Relaxed structures from a DFT study of Ir on Mo's site in free-standing monolayer 2H-MoS2

They can include metastable forms and reference structures, such as a clean host or a free molecule. Learned potentials proposed many of the starting structures, and made any amorphous part.

A slab (IrMo35S72, charge +1), relaxed in r2SCAN+rVV10:
108
Lattice="19.0338 0 0 -9.5169 16.4837 0 0 0 19" pbc="T T F"
S -0.005 1.947 7.726
S -7.833 15.505 7.725
S 6.377 1.841 7.817
S 3.211 1.854 7.772
S -1.604 4.589 7.844
S 1.6 4.628 7.797
S 4.783 4.602 7.817
S 7.953 4.591 7.846
S -0.006 7.338 7.836
S 3.182 7.343 7.835
S -1.591 10.07 7.848
S 1.586 10.077 7.849
S -6.344 12.799 7.843
S -3.164 12.809 7.836
S 0.004 12.818 7.849
S -4.709 15.554 7.796
S -1.566 15.567 7.834
S 9.54 1.837 7.852
S 12.708 1.831 7.881
S 15.864 1.768 7.918
S 11.115 4.581 7.868
S 14.275 4.558 7.877
S -3.183 7.322 7.859
S 6.362 7.343 7.852
S 9.525 7.335 7.868
S 12.685 7.323 7.871
S -4.767 10.065 7.859
S 4.763 10.082 7.863
S 7.94 10.089 7.881
S 11.085 10.082 7.877
S 3.173 12.82 7.872
S 6.349 12.84 7.934
S 9.463 12.853 7.916
S 1.596 15.566 7.862
S 4.778 15.561 7.935
S 7.951 15.58 8.019
Ir 0.233 0.134 9.131
Mo 1.6 2.777 9.316
Mo -6.311 16.48 9.315
Mo 6.354 0.007 9.374
Mo 9.518 0.003 9.406
Mo 12.673 0.001 9.438
Mo -1.568 2.757 9.398
Mo 4.776 2.757 9.355
Mo 7.943 2.753 9.394
Mo 11.111 2.75 9.425
Mo 0.008 5.5 9.381
Mo 3.184 5.499 9.375
Mo 6.356 5.501 9.395
Mo 9.525 5.499 9.419
Mo 12.694 5.493 9.43
Mo 15.86 5.491 9.417
Mo -1.588 8.239 9.405
Mo 1.586 8.239 9.396
Mo 4.762 8.241 9.406
Mo 7.938 8.247 9.425
Mo 11.104 8.246 9.43
Mo 14.273 8.24 9.421
Mo -3.175 10.988 9.405
Mo -0.006 10.985 9.405
Mo 3.164 10.983 9.419
Mo 6.338 10.974 9.439
Mo 12.686 10.988 9.416
Mo -7.914 13.746 9.397
Mo -4.749 13.74 9.38
Mo -1.588 13.737 9.396
Mo 1.577 13.731 9.419
Mo 14.288 2.737 9.451
Mo 9.515 11.004 9.45
Mo 4.726 13.717 9.469
Mo 7.889 13.752 9.556
Mo 6.337 16.438 9.559
S 0.014 1.779 10.836
S -7.969 15.606 10.834
S 3.174 1.832 10.879
S 6.341 1.838 10.932
S 1.598 4.563 10.919
S 4.763 4.572 10.932
S 3.172 7.313 10.949
S -4.765 15.585 10.919
S -1.597 15.573 10.948
S 9.511 1.834 10.965
S 12.686 1.836 10.997
S 15.896 1.84 11.024
S -1.563 4.584 10.951
S 7.93 4.578 10.96
S 11.103 4.581 10.983
S 14.284 4.582 10.991
S -3.167 7.325 10.972
S 0.005 7.318 10.951
S 6.344 7.319 10.966
S 9.519 7.325 10.983
S 12.692 7.327 10.985
S -4.756 10.078 10.972
S -1.59 10.07 10.962
S 1.574 10.06 10.963
S 4.743 10.053 10.979
S 7.934 10.068 10.997
S 11.111 10.079 10.991
S -6.329 12.838 10.95
S -3.176 12.828 10.951
S -0.018 12.816 10.963
S 3.13 12.796 10.997
S 6.288 12.762 11.028
S 9.542 12.846 11.022
S 4.678 15.547 11.028
S 1.56 15.564 10.978
S 7.639 15.4 11.275

A slab (IrMo35S72, charge +1, net moment 2 μB), relaxed in HSE06:
108
Lattice="18.902 0 0 -9.451 16.3696 0 0 0 19" pbc="T T F"
S -1.572 4.562 7.949
S 1.585 4.583 7.94
S 3.154 7.284 7.95
S 6.304 7.273 7.95
S 4.719 9.996 7.95
S -6.304 12.735 7.941
S 6.274 12.705 7.94
S 4.714 15.45 7.949
S -4.73 15.461 7.941
S 3.172 1.841 7.951
S 6.314 1.821 7.951
S 9.457 1.819 7.95
S 12.606 1.817 7.951
S 15.758 1.815 7.955
S 0.024 1.862 7.96
S 7.884 4.546 7.951
S 11.031 4.544 7.951
S 14.18 4.544 7.951
S 4.738 4.558 7.95
S -3.152 7.279 7.952
S -0.001 7.287 7.951
S 9.455 7.269 7.951
S 12.604 7.27 7.95
S -4.729 10.004 7.952
S -1.58 10.008 7.951
S 1.57 10.006 7.951
S 7.872 9.987 7.95
S 11.031 9.991 7.951
S -3.158 12.736 7.955
S -0.007 12.734 7.951
S 3.14 12.727 7.951
S 9.443 12.702 7.951
S 7.851 15.418 7.961
S -7.967 15.513 8.025
S -1.578 15.463 7.952
S 1.572 15.46 7.952
Mo 3.189 0.026 9.5
Mo 6.298 0.001 9.5
Mo 9.45 0.002 9.5
Ir 18.754 0.087 9.5
Mo 4.745 2.741 9.5
Mo 7.885 2.729 9.5
Mo 11.032 2.726 9.5
Mo 14.182 2.725 9.5
Mo -1.566 2.755 9.5
Mo 1.625 2.79 9.5
Mo -3.149 5.459 9.5
Mo 0.004 5.47 9.5
Mo 3.159 5.471 9.5
Mo 6.309 5.459 9.5
Mo 9.457 5.453 9.5
Mo 12.606 5.452 9.5
Mo -1.578 8.19 9.5
Mo 1.576 8.19 9.5
Mo 4.728 8.183 9.5
Mo 7.878 8.176 9.5
Mo 11.031 8.176 9.5
Mo 14.175 8.184 9.5
Mo -6.302 10.915 9.5
Mo -3.156 10.915 9.5
Mo -0.005 10.916 9.5
Mo 3.146 10.91 9.5
Mo 6.292 10.898 9.5
Mo 9.45 10.89 9.5
Mo -4.739 13.649 9.5
Mo -1.58 13.645 9.5
Mo 1.569 13.641 9.5
Mo 4.716 13.631 9.5
Mo 7.848 13.567 9.5
Mo 11.022 13.594 9.5
Mo 6.283 16.348 9.5
Mo 3.149 16.368 9.5
S 3.172 1.841 11.049
S 6.314 1.821 11.049
S 9.457 1.819 11.049
S 12.606 1.817 11.049
S 15.758 1.815 11.045
S 0.024 1.862 11.039
S 7.884 4.546 11.049
S 11.031 4.544 11.049
S 14.18 4.544 11.049
S 4.738 4.558 11.049
S -3.152 7.279 11.048
S -0.001 7.287 11.049
S 6.304 7.273 11.05
S 9.455 7.269 11.049
S 12.604 7.27 11.049
S -4.729 10.004 11.048
S -1.58 10.008 11.049
S 1.57 10.006 11.049
S 7.872 9.987 11.05
S 11.031 9.991 11.049
S -3.158 12.736 11.045
S -0.007 12.734 11.049
S 3.14 12.727 11.049
S 9.443 12.702 11.049
S 7.852 15.418 11.038
S -7.967 15.513 10.975
S -1.577 15.463 11.048
S 1.572 15.46 11.048
S -1.572 4.562 11.051
S 1.585 4.583 11.06
S 3.154 7.284 11.05
S 4.719 9.996 11.05
S -6.304 12.735 11.059
S 6.274 12.705 11.06
S 4.714 15.45 11.051
S -4.73 15.461 11.06

A slab (IrMo35S72, charge +1), relaxed in HSE06:
108
Lattice="18.902 0 0 -9.451 16.3696 0 0 0 19" pbc="T T F"
S -1.572 4.563 7.949
S 1.585 4.583 7.94
S 3.154 7.284 7.95
S 6.305 7.273 7.95
S 4.72 9.996 7.95
S -6.301 12.735 7.94
S 6.275 12.706 7.94
S -4.728 15.46 7.94
S 4.714 15.45 7.949
S 3.171 1.841 7.952
S 6.314 1.821 7.951
S 9.457 1.819 7.95
S 12.605 1.818 7.951
S 15.758 1.816 7.955
S 0.023 1.864 7.959
S 7.884 4.547 7.951
S 11.032 4.544 7.951
S 14.18 4.545 7.951
S 4.738 4.557 7.95
S -3.151 7.279 7.952
S -0.001 7.287 7.951
S 9.456 7.269 7.951
S 12.605 7.27 7.95
S -4.728 10.004 7.952
S -1.579 10.008 7.951
S 1.571 10.006 7.951
S 7.873 9.988 7.95
S 11.032 9.992 7.951
S -3.156 12.735 7.955
S -0.005 12.734 7.951
S 3.141 12.727 7.951
S 9.443 12.703 7.952
S 7.85 15.419 7.96
S -7.97 15.515 8.029
S -1.576 15.462 7.952
S 1.572 15.46 7.952
Mo 3.192 0.024 9.5
Mo 6.299 0 9.5
Mo 9.451 0.002 9.5
Ir 18.748 0.091 9.5
Mo 4.745 2.74 9.5
Mo 7.886 2.729 9.5
Mo 11.032 2.726 9.5
Mo 14.181 2.726 9.5
Mo -1.567 2.756 9.5
Mo 1.624 2.789 9.5
Mo -3.149 5.459 9.5
Mo 0.005 5.47 9.5
Mo 3.159 5.471 9.5
Mo 6.31 5.459 9.5
Mo 9.458 5.453 9.5
Mo 12.606 5.453 9.5
Mo -4.727 8.185 9.5
Mo -1.577 8.19 9.5
Mo 1.577 8.19 9.5
Mo 4.728 8.183 9.5
Mo 7.878 8.176 9.5
Mo 11.031 8.177 9.5
Mo -6.301 10.914 9.5
Mo -3.155 10.914 9.5
Mo -0.004 10.916 9.5
Mo 3.147 10.91 9.5
Mo 6.293 10.899 9.5
Mo 9.451 10.89 9.5
Mo -4.737 13.648 9.5
Mo -1.578 13.645 9.5
Mo 1.57 13.641 9.5
Mo 4.717 13.631 9.5
Mo 7.848 13.569 9.5
Mo 11.026 13.593 9.5
Mo 6.282 16.349 9.5
Mo 3.149 16.368 9.5
S 3.171 1.841 11.048
S 6.314 1.821 11.049
S 9.457 1.819 11.049
S 12.605 1.818 11.049
S 15.758 1.816 11.045
S 0.023 1.864 11.041
S 7.884 4.547 11.049
S 11.032 4.544 11.049
S 14.18 4.545 11.049
S 4.738 4.557 11.049
S -3.151 7.279 11.048
S -0.001 7.287 11.049
S 6.305 7.273 11.05
S 9.456 7.269 11.049
S 12.605 7.27 11.049
S -4.728 10.004 11.048
S -1.579 10.008 11.049
S 1.571 10.006 11.049
S 7.873 9.988 11.05
S 11.032 9.992 11.049
S -3.156 12.735 11.045
S -0.005 12.734 11.049
S 3.141 12.727 11.049
S 9.443 12.703 11.048
S 7.85 15.419 11.04
S -7.969 15.515 10.971
S -1.576 15.462 11.048
S 1.572 15.46 11.048
S -1.572 4.563 11.051
S 1.585 4.583 11.059
S 3.154 7.284 11.05
S 4.72 9.996 11.05
S -6.301 12.734 11.06
S 6.275 12.706 11.06
S -4.728 15.46 11.06
S 4.714 15.45 11.051

A slab (IrMo35S72, net moment 1 μB), relaxed in HSE06:
108
Lattice="18.902 0 0 -9.451 16.3696 0 0 0 19" pbc="T T F"
S 3.219 1.858 7.944
S -1.562 4.545 7.938
S 1.584 4.539 7.94
S 3.123 12.715 7.949
S -6.303 12.752 7.946
S 7.741 15.386 7.909
S -4.699 15.469 7.931
S -1.567 15.459 7.949
S 6.336 1.825 7.954
S 9.464 1.822 7.953
S 12.602 1.818 7.954
S 15.748 1.803 7.962
S 14.184 4.547 7.958
S 4.745 4.573 7.954
S 7.891 4.556 7.953
S 11.036 4.551 7.955
S -3.149 7.274 7.955
S 0 7.266 7.959
S 3.148 7.273 7.951
S 6.307 7.283 7.952
S 9.459 7.282 7.953
S 12.606 7.279 7.953
S -4.729 10.011 7.953
S -1.581 10 7.953
S 1.564 9.995 7.952
S 4.711 9.99 7.951
S 7.874 10.005 7.95
S 11.026 10.013 7.954
S -3.155 12.736 7.956
S -0.011 12.725 7.952
S 6.26 12.699 7.95
S 9.449 12.74 7.955
S 4.674 15.438 7.95
S -7.899 15.537 8.017
S 1.561 15.453 7.952
S 0.028 1.667 8.059
Mo 9.451 0 9.502
Mo 3.256 0.076 9.499
Mo 1.677 2.746 9.501
Mo 7.899 2.736 9.501
Mo 11.034 2.731 9.502
Mo 14.175 2.725 9.503
Mo -1.589 2.762 9.502
Mo 4.771 2.755 9.5
Mo 0.007 5.439 9.502
Mo -3.138 5.454 9.503
Mo 3.15 5.463 9.501
Mo 6.318 5.472 9.501
Mo 9.463 5.464 9.501
Mo 12.609 5.461 9.502
Mo -4.726 8.189 9.501
Mo -1.577 8.183 9.502
Mo 1.574 8.18 9.502
Mo 4.722 8.18 9.501
Mo 7.882 8.192 9.5
Mo 11.031 8.192 9.5
Mo -6.303 10.93 9.499
Mo -3.154 10.915 9.5
Mo -0.009 10.907 9.501
Mo 3.135 10.901 9.501
Mo 6.285 10.894 9.5
Mo 9.445 10.92 9.499
Mo -7.863 13.65 9.498
Mo -1.576 13.643 9.501
Mo 1.56 13.633 9.502
Mo 4.689 13.62 9.501
Mo 7.823 13.609 9.499
Mo -4.73 13.657 9.499
Ir 9.264 16.14 9.5
Mo 6.233 16.34 9.501
Mo -3.13 16.365 9.5
Mo 3.128 16.363 9.502
S 0.029 1.666 10.943
S 6.335 1.824 11.047
S 15.748 1.802 11.042
S 14.184 4.548 11.048
S 4.745 4.573 11.048
S 7.891 4.556 11.049
S 11.035 4.552 11.049
S -3.15 7.275 11.049
S 0 7.266 11.045
S 6.308 7.284 11.049
S 9.458 7.283 11.048
S 12.605 7.281 11.049
S -4.73 10.012 11.047
S -1.582 10.001 11.05
S 4.712 9.99 11.05
S 7.875 10.005 11.048
S 11.025 10.014 11.044
S -3.156 12.737 11.044
S 6.262 12.698 11.05
S 9.449 12.74 11.042
S -7.899 15.536 10.981
S 9.463 1.822 11.051
S 12.601 1.818 11.051
S 3.22 1.857 11.056
S -1.561 4.545 11.067
S 1.584 4.538 11.063
S 3.149 7.273 11.051
S 1.564 9.995 11.051
S -0.011 12.725 11.05
S 3.124 12.715 11.053
S -6.303 12.752 11.051
S 4.675 15.437 11.053
S 7.743 15.385 11.091
S -4.7 15.468 11.067
S -1.568 15.459 11.052
S 1.56 15.453 11.052

A slab (IrMo35S72, net moment 3 μB), relaxed in HSE06:
108
Lattice="18.902 0 0 -9.451 16.3696 0 0 0 19" pbc="T T F"
S 3.172 1.807 7.945
S 15.73 1.807 7.944
S 0 1.879 7.89
S -1.581 4.578 7.919
S 1.582 4.578 7.919
S 4.732 4.555 7.947
S 14.17 4.555 7.947
S -3.153 7.285 7.95
S 0 7.289 7.946
S 3.153 7.285 7.95
S 6.311 1.817 7.953
S 9.451 1.819 7.954
S 12.591 1.817 7.953
S 7.879 4.551 7.954
S 11.023 4.551 7.954
S 6.304 7.281 7.957
S 9.451 7.281 7.961
S 12.598 7.281 7.957
S -4.724 10.004 7.963
S -1.575 10.007 7.956
S 1.575 10.007 7.956
S 4.724 10.005 7.963
S 7.878 10.01 7.972
S 11.024 10.01 7.972
S -6.292 12.727 7.974
S -3.144 12.727 7.964
S 0 12.729 7.959
S 3.144 12.727 7.964
S 6.293 12.727 7.974
S 9.451 12.741 8
S -4.699 15.444 7.96
S 4.699 15.444 7.96
S -7.843 15.462 8.011
S -1.568 15.456 7.957
S 1.568 15.456 7.957
S 7.844 15.463 8.011
Mo 3.217 0.004 9.518
Mo 9.451 0 9.505
Mo 15.685 0.004 9.518
Mo 4.735 2.736 9.494
Mo 7.879 2.731 9.501
Mo 11.023 2.731 9.501
Mo 14.167 2.736 9.494
Mo 1.601 2.765 9.452
Mo 17.301 2.765 9.452
Mo -3.15 5.465 9.491
Mo 0 5.461 9.48
Mo 3.15 5.465 9.491
Mo 6.303 5.46 9.5
Mo 9.451 5.459 9.503
Mo 12.599 5.46 9.5
Mo -4.724 8.184 9.505
Mo -1.575 8.187 9.499
Mo 1.576 8.187 9.499
Mo 4.724 8.184 9.505
Mo 7.875 8.186 9.511
Mo 11.027 8.186 9.511
Mo -6.293 10.907 9.519
Mo -3.145 10.909 9.51
Mo 0 10.911 9.506
Mo 3.145 10.909 9.51
Mo 6.293 10.907 9.519
Mo 9.451 10.911 9.527
Mo -7.836 13.622 9.546
Mo -4.71 13.632 9.519
Mo -1.569 13.639 9.509
Mo 1.569 13.639 9.509
Mo 4.71 13.633 9.519
Mo 7.837 13.622 9.546
Mo -3.135 16.367 9.507
Mo 3.135 16.367 9.507
Ir 9.452 16.058 9.635
S 0 1.726 10.917
S 3.15 1.837 11.032
S 6.305 1.826 11.048
S 12.597 1.826 11.048
S 15.753 1.837 11.032
S -1.568 4.544 11.032
S 1.568 4.544 11.033
S 7.876 4.549 11.049
S 11.026 4.549 11.049
S 4.724 4.553 11.042
S 14.178 4.553 11.042
S -3.146 7.272 11.048
S 0 7.27 11.04
S 3.146 7.272 11.048
S 9.451 1.823 11.05
S 6.298 7.272 11.053
S 9.451 7.272 11.056
S 12.604 7.272 11.053
S -4.716 9.993 11.06
S -1.571 9.997 11.055
S 1.571 9.997 11.055
S 4.716 9.993 11.06
S 7.871 9.996 11.066
S 11.031 9.996 11.066
S -6.268 12.708 11.081
S -3.135 12.723 11.062
S 0 12.727 11.058
S 3.135 12.723 11.062
S 6.269 12.708 11.081
S 9.451 12.722 11.08
S -7.782 15.428 11.11
S 7.783 15.428 11.109
S -4.686 15.454 11.07
S -1.565 15.46 11.056
S 1.565 15.46 11.056
S 4.686 15.454 11.07

A slab (IrMo35S72, charge -1), relaxed in r2SCAN+rVV10:
108
Lattice="19.0338 0 0 -9.5169 16.4837 0 0 0 19" pbc="T T F"
S -7.672 15.431 7.696
S 3.206 1.842 7.849
S -0.052 1.868 7.846
S -4.619 15.524 7.842
S 6.38 1.841 7.889
S 9.531 1.84 7.931
S -1.621 4.583 7.91
S 1.579 4.587 7.887
S 4.768 4.599 7.901
S 7.94 4.602 7.926
S 11.099 4.597 7.949
S -3.179 7.325 7.938
S -0.002 7.317 7.926
S 3.176 7.331 7.924
S 12.679 7.344 7.95
S 6.353 7.355 7.936
S 9.515 7.356 7.948
S -4.747 10.059 7.932
S -1.569 10.055 7.928
S 1.598 10.068 7.936
S -6.296 12.774 7.906
S -3.12 12.784 7.9
S 0.029 12.804 7.929
S -1.528 15.553 7.905
S 1.6 15.56 7.944
S 12.668 1.833 7.966
S 15.784 1.808 7.986
S 14.253 4.587 7.96
S 4.767 10.094 7.952
S 7.936 10.119 7.964
S 11.085 10.106 7.95
S 3.187 12.826 7.965
S 6.361 12.885 8.025
S 9.458 12.905 7.994
S 4.762 15.578 8.013
S 8.029 15.71 8.217
Ir 0.535 0.069 9.205
Mo 1.56 2.74 9.402
Mo 4.773 2.746 9.426
Mo -4.694 13.719 9.44
Mo -7.856 13.764 9.435
Mo -6.217 16.422 9.359
Mo -3.119 16.478 9.44
Mo 9.526 -0.002 9.485
Mo 7.934 2.757 9.47
Mo 11.086 2.763 9.506
Mo 14.231 2.765 9.531
Mo 17.34 2.775 9.48
Mo -3.175 5.505 9.498
Mo -0.005 5.473 9.466
Mo 3.166 5.481 9.46
Mo 6.343 5.507 9.475
Mo 9.511 5.517 9.496
Mo 12.675 5.519 9.508
Mo -4.755 8.246 9.499
Mo -1.584 8.232 9.487
Mo 1.587 8.23 9.483
Mo 4.757 8.245 9.491
Mo 7.932 8.269 9.505
Mo 11.098 8.271 9.505
Mo -6.326 10.984 9.487
Mo -3.151 10.976 9.48
Mo 0.009 10.975 9.489
Mo 3.168 10.984 9.507
Mo 6.339 11.002 9.524
Mo 9.522 11.04 9.521
Mo -1.561 13.722 9.47
Mo 1.584 13.729 9.505
Mo 3.137 16.481 9.529
Mo 15.771 0.042 9.638
Mo 4.731 13.742 9.561
Mo 7.887 13.811 9.649
S -0.072 1.657 10.857
S 3.175 1.796 10.936
S -7.811 15.574 10.927
S 6.339 1.83 11
S 9.496 1.837 11.042
S 1.576 4.517 11.002
S -1.584 4.576 11.049
S 4.751 4.558 11.007
S 7.918 4.585 11.035
S 0.005 7.298 11.031
S 3.167 7.3 11.032
S 6.341 7.329 11.045
S -4.741 10.079 11.047
S -1.576 10.06 11.043
S 1.582 10.051 11.05
S -6.295 12.836 11.004
S -3.145 12.812 11.025
S -0.003 12.805 11.046
S -4.695 15.558 10.982
S -1.573 15.561 11.024
S 12.646 1.845 11.08
S 15.816 1.895 11.111
S 11.086 4.599 11.059
S 14.26 4.614 11.066
S -3.167 7.33 11.054
S 9.512 7.347 11.057
S 12.684 7.351 11.06
S 4.75 10.063 11.062
S 7.942 10.101 11.07
S 11.112 10.108 11.061
S 3.14 12.801 11.083
S 6.3 12.799 11.118
S 9.566 12.901 11.076
S 1.555 15.56 11.067
S 4.663 15.567 11.137
S 7.688 15.501 11.304

A slab (IrMo35S72, charge -1, net moment 2 μB), relaxed in r2SCAN+rVV10:
108
Lattice="19.0338 0 0 -9.5169 16.4837 0 0 0 19" pbc="T T F"
S -0.028 2.008 7.733
S -7.79 15.454 7.732
S 3.2 1.847 7.809
S 1.598 4.657 7.824
S -4.683 15.537 7.823
S 6.372 1.833 7.857
S 9.536 1.831 7.897
S 12.697 1.82 7.928
S -1.613 4.631 7.863
S 4.774 4.6 7.858
S 7.945 4.586 7.889
S 11.111 4.577 7.911
S 14.271 4.564 7.917
S -3.182 7.336 7.895
S 6.355 7.342 7.897
S 9.52 7.332 7.911
S 12.686 7.323 7.911
S -0.003 7.357 7.874
S 3.182 7.357 7.876
S -4.753 10.059 7.895
S -1.581 10.075 7.888
S 1.591 10.087 7.894
S 4.76 10.088 7.912
S 7.926 10.085 7.928
S 11.089 10.075 7.917
S -6.312 12.77 7.862
S -3.146 12.801 7.874
S 0.015 12.817 7.894
S 3.181 12.824 7.928
S -1.554 15.559 7.876
S 1.601 15.56 7.911
S 15.848 1.769 7.955
S 6.349 12.847 7.982
S 9.457 12.838 7.953
S 4.784 15.557 7.982
S 8.049 15.636 8.165
Ir 0.427 0.245 9.139
Mo 1.579 2.816 9.337
Mo -6.287 16.441 9.336
Mo 7.935 2.747 9.435
Mo -1.618 2.815 9.415
Mo 4.766 2.75 9.388
Mo 0.004 5.52 9.413
Mo 3.177 5.513 9.412
Mo 6.347 5.497 9.435
Mo -1.587 8.25 9.445
Mo 1.587 8.251 9.439
Mo -3.165 10.983 9.444
Mo -7.888 13.674 9.415
Mo -4.733 13.726 9.413
Mo -1.577 13.731 9.438
Mo -3.153 16.477 9.411
Mo 11.105 2.746 9.468
Mo 14.273 2.743 9.488
Mo -3.174 5.512 9.453
Mo 9.52 5.495 9.459
Mo 12.691 5.495 9.469
Mo -4.756 8.242 9.46
Mo 4.758 8.245 9.451
Mo 7.932 8.243 9.468
Mo 11.105 8.242 9.468
Mo -6.329 10.978 9.452
Mo -0.001 10.988 9.451
Mo 3.164 10.984 9.47
Mo 6.329 10.977 9.491
Mo 9.513 10.989 9.487
Mo 1.578 13.73 9.469
Mo 4.733 13.721 9.526
Mo 0.003 16.48 9.451
Mo 3.154 16.475 9.49
Mo 7.892 13.713 9.606
Mo 6.305 16.459 9.609
S -0.014 1.806 10.843
S -7.958 15.567 10.843
S 3.154 1.82 10.894
S 6.328 1.829 10.964
S 9.504 1.83 11.006
S 12.68 1.835 11.038
S -1.567 4.609 10.991
S 1.59 4.576 10.952
S 4.749 4.564 10.965
S 7.922 4.573 10.997
S 11.1 4.58 11.02
S 14.282 4.59 11.024
S -3.165 7.335 11.012
S 0.005 7.328 10.989
S 3.168 7.318 10.991
S 6.338 7.314 11.007
S 9.517 7.322 11.02
S 12.693 7.328 11.021
S -4.746 10.074 11.011
S -1.585 10.073 11.005
S 1.574 10.063 11.011
S 4.74 10.052 11.029
S 7.93 10.063 11.038
S 11.117 10.073 11.024
S -6.308 12.82 10.99
S -3.167 12.822 10.989
S -0.014 12.814 11.011
S 3.133 12.797 11.047
S -4.758 15.571 10.952
S -1.594 15.566 10.991
S 1.559 15.561 11.028
S 15.891 1.865 11.051
S 6.291 12.765 11.093
S 9.561 12.829 11.05
S 4.683 15.547 11.094
S 7.719 15.446 11.268

A slab (IrMo35S72, charge -1), relaxed in r2SCAN+rVV10:
108
Lattice="19.0338 0 0 -9.5169 16.4837 0 0 0 19" pbc="T T F"
S 3.223 1.848 7.943
S 6.367 1.834 7.947
S 9.517 1.834 7.944
S 12.667 1.834 7.947
S 15.811 1.848 7.943
S -1.582 4.557 7.933
S 1.582 4.556 7.933
S 4.766 4.599 7.947
S 7.934 4.589 7.946
S 11.1 4.589 7.946
S 14.268 4.599 7.947
S -3.168 7.322 7.944
S 3.169 7.322 7.944
S 6.347 7.339 7.945
S 9.517 7.341 7.946
S 12.688 7.339 7.945
S -4.751 10.072 7.944
S -1.582 10.062 7.943
S 1.582 10.062 7.943
S 4.752 10.072 7.944
S 7.93 10.091 7.947
S 11.104 10.091 7.947
S -6.322 12.821 7.941
S -3.157 12.81 7.945
S 0 12.808 7.942
S 3.158 12.81 7.945
S 6.323 12.821 7.941
S -4.698 15.554 7.92
S -1.568 15.559 7.94
S 1.569 15.559 7.94
S 4.699 15.554 7.921
S 0 7.307 7.951
S 9.517 12.847 7.953
S -7.839 15.581 7.954
S 7.839 15.581 7.954
S 0 1.628 8.078
Mo 3.323 0.042 9.5
Mo 15.712 0.042 9.5
Mo 1.662 2.754 9.5
Mo 4.787 2.768 9.5
Mo 7.941 2.755 9.5
Mo 11.093 2.755 9.5
Mo 14.247 2.768 9.5
Mo 17.373 2.755 9.5
Mo -3.161 5.496 9.5
Mo 0 5.465 9.5
Mo 3.162 5.496 9.5
Mo 6.351 5.511 9.5
Mo 9.517 5.508 9.5
Mo 12.684 5.511 9.5
Mo -4.754 8.244 9.5
Mo -1.585 8.234 9.5
Mo 1.586 8.234 9.5
Mo 4.755 8.244 9.5
Mo 7.931 8.258 9.5
Mo 11.103 8.258 9.5
Mo -6.333 10.993 9.5
Mo -3.163 10.98 9.5
Mo 0 10.978 9.5
Mo 3.163 10.98 9.5
Mo 6.333 10.993 9.5
Mo 9.517 11.009 9.5
Mo -7.883 13.739 9.5
Mo -4.734 13.736 9.5
Mo -1.574 13.729 9.5
Mo 1.575 13.729 9.5
Mo 4.735 13.736 9.5
Mo 7.884 13.739 9.5
Ir 9.517 16.154 9.5
Mo -3.142 16.468 9.5
Mo 0 16.48 9.5
Mo 3.143 16.468 9.5
S 0 1.628 10.922
S 0 7.307 11.049
S 9.517 12.847 11.047
S -7.839 15.582 11.046
S 7.84 15.581 11.046
S 3.223 1.848 11.057
S 6.367 1.834 11.053
S 9.517 1.834 11.056
S 12.667 1.834 11.053
S 15.811 1.848 11.058
S -1.582 4.557 11.067
S 1.583 4.557 11.067
S 4.766 4.599 11.053
S 7.934 4.589 11.054
S 11.1 4.589 11.054
S 14.268 4.599 11.054
S -3.168 7.322 11.056
S 3.169 7.322 11.056
S 6.347 7.339 11.055
S 9.517 7.341 11.054
S 12.688 7.339 11.055
S -4.751 10.072 11.056
S -1.582 10.062 11.057
S 1.582 10.062 11.057
S 4.752 10.072 11.056
S 7.931 10.09 11.053
S 11.104 10.09 11.053
S -6.322 12.821 11.059
S -3.157 12.81 11.055
S 0 12.808 11.058
S 3.157 12.81 11.055
S 6.323 12.821 11.059
S -4.698 15.554 11.08
S -1.569 15.559 11.06
S 1.569 15.559 11.06
S 4.699 15.554 11.08
